Relaxed structures: I4/mmm WSi2(110) on I4/mmm MoSi2(110)

1 cell of WSi2(110) on 1 of MoSi2(110), with [1-1-1] along [1-11]; the film is strained by +0.3% and −0.2% in the plane and +0.1% along its normal. The learned potential PET-MAD placed the film on the substrate, for up to three pairs of terminations. DFT then relaxed up to 6 Å on each side of the interface, with the rest of the substrate held and the rest of the film rigid, and the same atoms of each slab alone.

The interface (6 Mo, 24 Si and 6 W atoms), relaxed in r2SCAN+rVV10:
36
Lattice="4.5156 0 0 -2.251 3.9146 0 0 0 38.4" pbc="T T F"
Si 3.409 0.65 6.813
Si -1.139 3.278 6.816
Mo 1.136 1.962 6.898
Si 2.251 1.311 9.042
Si 0.015 2.605 9.042
Mo 0.001 0.001 9.084
Si 3.398 0.646 11.308
Mo 1.132 1.957 11.309
Si -1.134 3.268 11.309
Si 2.249 1.31 13.557
Si 0.016 2.602 13.557
Mo 2.265 3.913 13.567
Si 3.399 0.644 15.813
Mo 1.132 1.955 15.818
Si -1.135 3.266 15.813
Si 2.249 1.308 18.065
Si 0.016 2.6 18.065
Mo 2.264 3.911 18.071
Si 3.397 0.643 20.324
W 1.132 1.953 20.328
Si -1.133 3.263 20.324
Si 2.252 1.305 22.59
Si 0.012 2.601 22.59
W 2.264 3.91 22.59
W 1.132 1.953 24.845
Si 3.397 0.643 24.859
Si -1.133 3.263 24.859
Si 2.251 1.305 27.114
Si 0.013 2.601 27.114
W 2.264 3.91 27.114
W 1.133 1.956 29.317
Si 3.389 0.65 29.392
Si -1.124 3.26 29.391
W -2.249 3.911 31.514
Si 2.235 1.318 31.672
Si 0.028 2.596 31.672

The slab of I4/mmm MoSi2(110) alone (6 Mo and 12 Si atoms), relaxed in r2SCAN+rVV10:
18
Lattice="4.5156 0 0 -2.251 3.9146 0 0 0 25.6" pbc="T T F"
Si 3.409 0.65 7.181
Si -1.139 3.278 7.184
Mo 1.136 1.962 7.266
Si 2.251 1.311 9.41
Si 0.015 2.605 9.41
Mo 0.001 0.001 9.452
Si 3.398 0.646 11.676
Mo 1.132 1.957 11.676
Si -1.134 3.268 11.676
Mo 0 0 13.931
Si 2.251 1.31 13.933
Si 0.014 2.604 13.932
Si 3.407 0.642 16.209
Mo 1.132 1.957 16.175
Si -1.142 3.273 16.21
Mo 0 0 18.363
Si 2.251 1.31 18.436
Si 0.013 2.606 18.437

The strained slab of I4/mmm WSi2(110) alone (12 Si and 6 W atoms), relaxed in r2SCAN+rVV10:
18
Lattice="4.5156 0 0 -2.251 3.9146 0 0 0 25.6" pbc="T T F"
Si 3.39 0.642 7.101
Si -1.128 3.254 7.101
W 1.131 1.948 7.244
Si 2.248 1.302 9.377
Si 0.015 2.594 9.377
W 2.264 3.905 9.422
Si 3.391 0.64 11.659
W 1.131 1.948 11.667
Si -1.129 3.255 11.659
Si 2.251 1.3 13.924
Si 0.012 2.595 13.924
W 2.264 3.905 13.924
W 1.133 1.95 16.127
Si 3.389 0.644 16.202
Si -1.124 3.254 16.201
W 2.266 3.905 18.324
Si 2.234 1.312 18.482
Si 0.027 2.59 18.483
